Relaxed point defects in NbAlIrLi (F-43m)

Each is one defect in a periodic cell, named by the atoms that it adds and removes. Nearby atoms may have rearranged, and its site needn't be the most stable one. Unless it was free, the lattice is the bulk crystal's, which may come from another functional.

One interstitial H atom (Al27HIr27Li27Nb27, charge +1), loosely relaxed in r2SCAN+rVV10:
109
Lattice="-9.1892 0 9.1892 0 9.1892 9.1892 -9.1892 9.1892 0" pbc="T T T"
Li -1.529 1.538 1.534
Li -4.593 4.594 1.533
Li -7.677 7.485 1.546
Nb -3.066 0.012 3.061
Nb -6.128 3.072 3.063
Al -3.066 3.068 3.063
Nb -9.201 6.128 3.073
Al -6.117 6.119 3.072
Al -9.219 9.188 3.093
Nb -6.106 9.191 3.086
Li -4.595 1.536 4.594
Li -7.658 4.595 4.596
Ir -4.591 4.584 4.598
Li -1.538 4.603 4.601
Ir -7.655 7.65 4.593
Li -4.582 7.644 4.607
Li -10.732 7.657 4.606
Ir -10.718 10.716 4.595
Li -7.66 10.727 4.592
Nb -6.131 0.011 6.12
Nb -9.189 3.072 6.125
Al -6.128 3.07 6.123
Nb -3.064 3.07 6.126
Nb -12.252 6.134 6.124
Al -9.19 6.132 6.128
Nb -6.128 6.135 6.126
Al -3.063 6.128 6.126
Al -12.253 9.198 6.126
Nb -9.189 9.2 6.128
Al -6.128 9.192 6.13
Al -9.19 12.257 6.128
Li -13.762 7.644 7.636
Li -1.544 7.644 7.645
Li -7.656 1.54 7.659
Li -10.725 4.599 7.654
Ir -7.655 4.589 7.657
Li -4.587 4.605 7.65
Ir -4.592 7.648 7.658
Ir -10.72 7.651 7.66
Li -7.659 7.66 7.659
Ir -13.788 10.72 7.665
Li -10.72 10.725 7.658
Ir -7.656 10.711 7.659
Li -4.596 10.722 7.659
Ir -10.721 13.773 7.657
Li -7.659 13.783 7.656
Al -15.251 9.168 9.124
Nb -12.255 3.071 9.191
Al -9.197 3.081 9.184
Nb -6.119 3.092 9.18
Nb -15.31 6.128 9.182
Al -12.251 6.13 9.189
Nb -9.191 6.138 9.189
Al -6.127 6.137 9.189
Nb -3.064 6.135 9.189
Nb -12.248 9.2 9.192
Al -9.188 9.194 9.19
Nb -6.127 9.198 9.189
Al -3.068 9.192 9.191
Nb -0.025 9.192 9.167
Al -12.249 12.259 9.19
Nb -9.19 12.26 9.189
Al -6.128 12.255 9.19
Al -9.2 15.308 9.179
H -16.625 9.146 10.502
Ir -10.723 4.589 10.724
Li -7.659 4.602 10.721
Ir -7.657 7.649 10.723
Ir -13.785 7.65 10.722
Li -10.718 7.658 10.721
Li -4.596 7.66 10.722
Li -13.786 10.73 10.719
Ir -10.72 10.711 10.723
Li -7.658 10.722 10.721
Ir -4.592 10.711 10.722
Ir -16.85 10.762 10.727
Ir -13.78 13.778 10.721
Li -10.722 13.784 10.72
Ir -7.657 13.775 10.723
Ir -10.715 16.839 10.721
Nb -9.196 3.087 12.257
Nb -12.254 6.134 12.251
Al -9.19 6.135 12.253
Nb -6.127 6.138 12.252
Al -12.249 9.193 12.251
Nb -9.191 9.198 12.253
Al -6.127 9.194 12.251
Al -15.31 12.271 12.26
Nb -12.253 12.26 12.25
Al -9.189 12.255 12.252
Al -12.254 15.321 12.253
Ir -10.72 7.649 13.787
Li -7.659 7.658 13.781
Ir -13.79 10.701 13.78
Li -10.721 10.722 13.783
Ir -7.656 10.711 13.786
Ir -16.847 13.778 13.789
Li -13.781 13.788 13.787
Ir -10.721 13.77 13.787
Ir -13.782 16.841 13.786
Nb -9.19 6.134 15.315
Nb -12.254 9.196 15.315
Al -9.189 9.193 15.312
Nb -15.319 12.26 15.316
Al -12.254 12.253 15.316
Al -15.315 15.319 15.313
Ir -13.781 13.77 16.847
Ir -10.714 10.701 16.856
Ir -16.845 16.839 16.851
